Relaxed surfaces of Ta4H3 (I-43d)

Miller indices refer to the conventional cell with roughly a = 6.8 Å. A slab's termination, or an adsorbate's site, needn't be the most stable one. Unless it was free, the lattice is the bulk crystal's, which may come from another functional.

A (110) slab with H12 beyond the crystal's formula (36 H and 32 Ta atoms), relaxed in r2SCAN:
68
Lattice="6.8219 0 0 0 9.6476 0 0 0 29.3715" pbc="T T F"
H 0.791 6.025 9.727
H 4.046 3.666 9.854
H 6.52 4.019 10.058
H 3.386 5.638 10.102
H 1.739 8.028 10.128
H 5.107 7.953 10.143
H 0.068 0.623 10.212
H 5.007 1.667 10.186
H 1.726 3.021 10.191
Ta 4.978 4.788 11.049
Ta 1.63 4.884 11.034
Ta 0.063 7.237 11.038
Ta 5.185 0.007 11.144
Ta 3.399 2.422 11.101
Ta 6.807 2.414 11.073
Ta 3.428 7.268 11.106
Ta 1.664 9.624 11.184
H 3.416 0.552 11.467
H 6.708 5.424 11.637
H 2.479 3.615 12.256
H 6.022 8.394 12.295
H 0.004 1.812 12.843
H 3.398 6.654 12.873
Ta 5.116 2.426 13.447
Ta 0.007 4.815 13.444
Ta 1.675 7.237 13.442
Ta 3.41 0.02 13.469
Ta 1.704 2.401 13.489
Ta 3.391 4.812 13.458
Ta 5.122 7.212 13.459
Ta 6.808 9.644 13.513
H 5.112 4.227 14.079
H 1.717 9.023 14.127
H 4.278 1.227 14.692
H 0.867 6.008 14.679
H 5.128 7.861 15.244
H 1.701 3.009 15.293
Ta 1.711 0.024 15.913
Ta 3.418 2.42 15.928
Ta 6.802 2.424 15.913
Ta 1.705 4.81 15.925
Ta 5.115 4.834 15.882
Ta 3.397 7.239 15.859
Ta 6.821 7.216 15.903
Ta 5.086 9.646 15.929
H 6.809 0.581 16.499
H 3.415 5.424 16.529
H 5.89 3.62 17.116
H 2.611 8.489 17.077
H 3.297 1.811 17.734
H 0.005 6.684 17.905
Ta 1.774 7.228 18.227
Ta 5.075 7.26 18.187
Ta 1.567 2.447 18.322
Ta 5.041 2.352 18.337
Ta 3.396 4.822 18.298
Ta 6.81 4.814 18.27
Ta 0.017 9.615 18.266
Ta 3.474 9.646 18.334
H 5.137 4.214 19.18
H 1.596 5.569 19.186
H 3.479 6.612 19.159
H 1.696 8.93 19.228
H 5.15 8.855 19.243
H 6.797 1.598 19.269
H 3.109 3.217 19.314
H 0.635 3.57 19.517
H 4.202 1.211 19.644

A (110) slab with H10 beyond the crystal's formula (34 H and 32 Ta atoms), relaxed in r2SCAN:
66
Lattice="6.8219 0 0 0 9.6476 0 0 0 29.3715" pbc="T T F"
H 0.885 6.055 9.762
H 3.456 0.694 10.14
H 3.432 5.504 10.147
H 1.795 8.036 10.113
H 5.099 7.955 10.115
H 6.812 0.67 10.209
H 1.815 3.054 10.172
H 4.935 3.057 10.168
H 6.741 4.13 10.176
Ta 1.674 4.854 11.034
Ta 0.079 7.262 11.039
Ta 1.73 0.001 11.148
Ta 6.787 2.422 11.081
Ta 5.039 4.761 11.116
Ta 3.449 7.232 11.097
Ta 5.093 9.635 11.134
Ta 3.395 2.348 11.151
H 6.761 5.464 11.663
H 2.537 3.615 12.274
H 6.024 8.436 12.268
H 0.001 1.796 12.84
H 3.416 6.651 12.877
Ta 3.412 0.009 13.441
Ta 1.688 7.238 13.433
Ta 1.707 2.393 13.478
Ta 5.118 2.402 13.461
Ta 0.01 4.816 13.461
Ta 3.409 4.814 13.476
Ta 5.14 7.221 13.456
Ta 0.003 9.638 13.507
H 5.125 4.203 14.101
H 1.724 9.013 14.126
H 4.265 1.2 14.694
H 0.854 6.036 14.677
H 5.135 7.87 15.245
H 1.715 3.033 15.271
Ta 1.729 0.015 15.916
Ta 3.421 2.42 15.91
Ta 6.82 2.422 15.896
Ta 1.707 4.834 15.911
Ta 5.118 4.842 15.893
Ta 0.001 7.226 15.93
Ta 3.414 7.246 15.864
Ta 5.099 9.646 15.939
H 0.005 0.584 16.494
H 3.412 5.44 16.532
H 5.948 3.621 17.098
H 2.613 8.447 17.104
H 3.35 1.772 17.708
Ta 6.806 4.888 18.221
Ta 1.682 7.249 18.237
Ta 5.14 7.235 18.224
Ta 0.038 0.003 18.274
Ta 5.085 2.381 18.338
Ta 1.628 2.474 18.255
Ta 3.376 4.813 18.29
Ta 3.49 9.621 18.333
H 0.021 1.731 19.225
H 3.33 3.105 19.196
H 1.524 4.179 19.203
H 5.226 4.182 19.199
H 0.045 6.542 19.231
H 3.401 6.566 19.162
H 5.206 8.847 19.259
H 1.688 8.928 19.256
H 4.296 1.181 19.609

A (110) slab with H8 beyond the crystal's formula (32 H and 32 Ta atoms), relaxed in r2SCAN:
64
Lattice="6.8219 0 0 0 9.6476 0 0 0 28.1655" pbc="T T F"
H 0.736 5.879 9.212
H 3.485 0.675 9.516
H 1.709 3.078 9.541
H 5.108 3.081 9.533
H 5.13 7.914 9.519
H 1.793 7.982 9.509
H 0.023 0.652 9.583
H 3.448 5.469 9.557
Ta 3.444 2.334 10.525
Ta 0.005 2.39 10.481
Ta 5.058 4.748 10.548
Ta 1.739 4.815 10.475
Ta 0.089 7.195 10.461
Ta 3.459 7.23 10.488
Ta 1.757 9.617 10.533
Ta 5.114 9.607 10.524
H 6.808 5.333 11.033
H 2.624 3.589 11.676
H 6.063 8.421 11.661
H 0.027 1.801 12.251
H 3.449 6.639 12.261
Ta 1.723 7.228 12.84
Ta 3.443 9.644 12.829
Ta 1.744 2.387 12.86
Ta 5.131 2.392 12.851
Ta 0.029 4.811 12.86
Ta 3.443 4.812 12.888
Ta 5.168 7.218 12.865
Ta 0.031 9.634 12.896
H 5.157 4.182 13.522
H 1.752 9.009 13.514
H 4.27 1.199 14.088
H 0.86 6.037 14.078
H 1.746 3.053 14.644
H 5.163 7.875 14.652
Ta 1.757 0.018 15.3
Ta 5.134 0.008 15.326
Ta 0.032 2.423 15.277
Ta 3.44 2.425 15.306
Ta 1.72 4.843 15.314
Ta 5.155 4.849 15.306
Ta 0.032 7.239 15.336
Ta 3.442 7.25 15.269
H 0.038 0.597 15.904
H 3.438 5.434 15.915
H 6.035 3.647 16.49
H 2.652 8.463 16.505
H 3.397 1.902 17.132
Ta 1.647 2.487 17.618
Ta 0.033 4.902 17.641
Ta 1.703 7.276 17.642
Ta 5.168 7.267 17.633
Ta 0.048 0.006 17.678
Ta 3.5 0.04 17.704
Ta 5.15 2.421 17.691
Ta 3.416 4.846 17.684
H 0.037 1.766 18.608
H 1.697 4.155 18.632
H 5.12 4.158 18.624
H 0.074 6.56 18.649
H 3.434 6.584 18.583
H 1.719 8.969 18.647
H 5.204 8.901 18.656
H 4.147 1.357 18.953

A (110) slab with H3 beyond the crystal's formula (15 H and 16 Ta atoms), relaxed in r2SCAN:
31
Lattice="5.9079 0 0 -1.9693 5.5701 0 0 0 25.7536" pbc="T T F"
H 0.593 3.826 8.344
H 3.563 3.853 8.321
H 4.506 1.023 8.35
H 1.548 1.053 8.377
Ta 2.957 0.041 9.3
Ta 5.893 0.024 9.325
Ta -1.001 2.88 9.331
Ta 1.976 2.853 9.336
H -0.442 1.481 10.47
H 2.496 0.389 11.076
Ta 2.979 4.226 11.625
Ta 1.01 1.446 11.692
Ta 3.957 1.468 11.666
Ta 0.006 4.215 11.651
H 1.483 3.215 12.304
H -1.474 4.181 12.877
H 4.506 1.077 13.449
Ta 0.033 0.019 14.102
Ta 2.996 0.042 14.062
Ta -0.947 2.825 14.129
Ta 2.034 2.827 14.087
H 1.504 1.091 14.678
H 1.543 4.254 15.284
Ta 4 1.422 16.418
Ta 0.027 4.171 16.429
Ta 3.049 4.194 16.423
Ta 1.022 1.409 16.453
H 2.446 0.417 17.376
H 5.379 0.442 17.41
H 1.432 3.197 17.403
H 4.414 3.251 17.433

A (110) slab with H5 beyond the crystal's formula (17 H and 16 Ta atoms), relaxed in r2SCAN:
33
Lattice="5.9079 0 0 -1.9693 5.5701 0 0 0 28.1655" pbc="T T F"
H 1.539 3.994 9.203
H 2.365 0.44 9.503
H 4.371 3.161 9.5
H 5.386 0.386 9.563
Ta 3.956 1.405 10.474
Ta 0.083 4.182 10.453
Ta 2.988 4.184 10.47
Ta 1 1.29 10.555
H 1.565 3.043 11.025
H -1.406 4.202 11.664
H 4.44 1.047 12.243
Ta 0.989 5.558 12.838
Ta -0.963 2.789 12.855
Ta 1.979 2.782 12.863
Ta -1.958 5.56 12.89
H 1.511 1.036 13.525
H 1.479 4.18 14.083
H 4.412 3.162 14.64
Ta 0.981 1.415 15.311
Ta 3.925 1.4 15.275
Ta -0.006 4.186 15.303
Ta 2.941 4.178 15.327
H 5.415 0.357 15.923
H 2.461 1.468 16.502
H 0.378 3.882 17.14
Ta 4.822 2.766 17.611
Ta 0.006 0.02 17.691
Ta 2.949 0.034 17.695
Ta 1.946 2.865 17.712
H 4.477 1.029 18.602
H 1.523 0.997 18.665
H 3.566 3.769 18.663
H 1.284 4.175 18.962

A (110) slab with H4 beyond the crystal's formula (28 H and 32 Ta atoms), relaxed in r2SCAN:
60
Lattice="6.8219 0 0 0 9.6476 0 0 0 25.7536" pbc="T T F"
H 3.473 0.715 8.316
H 0.055 5.485 8.345
H 1.721 7.938 8.335
H 5.125 7.912 8.347
H 0.023 0.666 8.37
H 1.699 3.1 8.372
H 5.155 3.116 8.362
Ta 0.008 2.384 9.305
Ta 3.457 2.377 9.332
Ta 0.042 7.156 9.336
Ta 3.407 7.213 9.298
Ta 1.746 9.622 9.336
Ta 5.086 9.625 9.32
Ta 1.693 4.814 9.359
Ta 5.153 4.81 9.364
H 2.636 3.614 10.485
H 6.044 8.442 10.453
H 0.031 1.816 11.082
H 3.438 6.652 11.071
Ta 0.03 4.823 11.617
Ta 3.443 9.644 11.622
Ta 1.756 2.379 11.672
Ta 5.128 2.393 11.651
Ta 3.447 4.827 11.696
Ta 1.715 7.225 11.654
Ta 5.164 7.215 11.662
Ta 0.034 9.636 11.687
H 5.161 4.178 12.302
H 1.752 9.011 12.302
H 4.244 1.208 12.873
H 0.833 6.028 12.88
H 1.75 3.058 13.452
H 5.163 7.872 13.452
Ta 1.753 0.021 14.092
Ta 5.126 0.011 14.1
Ta 0.037 2.409 14.058
Ta 3.441 2.412 14.136
Ta 1.717 4.842 14.103
Ta 5.167 4.856 14.082
Ta 0.032 7.239 14.132
Ta 3.445 7.248 14.066
H 0.027 0.584 14.683
H 3.442 5.419 14.671
H 6.047 3.622 15.269
H 2.633 8.442 15.301
Ta 3.453 0.079 16.418
Ta 1.742 2.426 16.39
Ta 5.104 2.421 16.394
Ta 0.046 4.859 16.421
Ta 3.419 4.852 16.449
Ta 1.675 7.258 16.433
Ta 5.157 7.261 16.418
Ta 6.818 0.023 16.456
H 3.466 1.751 17.409
H 1.744 4.119 17.392
H 5.11 4.135 17.381
H 0.062 6.521 17.437
H 3.434 6.57 17.384
H 5.132 8.946 17.418
H 1.714 8.972 17.407
